Relaxed surfaces of PbGeO3 (R-3)

Miller indices refer to the conventional cell with roughly a = 5.0 Å, c = 21.5 Å. A slab's termination, or an adsorbate's site, needn't be the most stable one. Unless it was free, the lattice is the bulk crystal's, which may come from another functional.

A (0001) slab (4 Ge, 12 O and 4 Pb atoms), relaxed in r2SCAN+rVV10:
20
Lattice="4.9842 0 0 -2.4921 4.3165 0 0 0 25.7014" pbc="T T F"
Pb 0 0 7.104
O 1.865 0 8.313
O -0.933 1.615 8.313
O 1.56 2.701 8.313
Ge 2.492 1.439 9.364
Ge 0 2.878 9.362
O 3.112 0 10.414
O 0.936 1.622 10.414
O -1.556 2.695 10.414
Pb 0 0 11.617
Pb 0 2.878 14.084
O 1.556 0.183 15.288
O 4.048 1.256 15.288
O 1.873 2.878 15.288
Ge 0 0 16.34
Ge 2.492 1.439 16.338
O 3.425 0.176 17.389
O 0.933 1.262 17.389
O 3.119 2.878 17.389
Pb 0 2.878 18.597

A (0001) slab (6 Ge, 18 O and 6 Pb atoms), relaxed in r2SCAN+rVV10 with the first 10 atoms held:
30
Lattice="4.9842 0 0 -2.4921 4.3165 0 0 0 32.512" pbc="T T F"
Pb 0 2.878 14.021
O 1.557 0.18 15.212
O 4.049 1.258 15.212
O 1.87 2.877 15.212
Ge 0 0 16.258
Ge 2.492 1.439 16.254
O 3.427 0.18 17.3
O 0.935 1.258 17.3
O 3.115 2.878 17.3
Pb 0 2.878 18.491
Pb 0 0 7.104
O 1.865 0 8.313
O -0.933 1.615 8.313
O 1.56 2.701 8.313
Ge 2.492 1.439 9.364
Ge 0 2.878 9.362
O 3.112 0 10.414
O 0.936 1.622 10.414
O -1.556 2.695 10.414
Pb 0 0 11.617
Pb 2.492 1.439 20.895
O -0.619 1.439 22.098
O 1.556 3.061 22.098
O -0.936 4.134 22.098
Ge 0 0 23.148
Ge 0 2.878 23.15
O 0.627 1.439 24.199
O -1.56 3.054 24.199
O 0.933 4.14 24.199
Pb 2.492 1.439 25.408
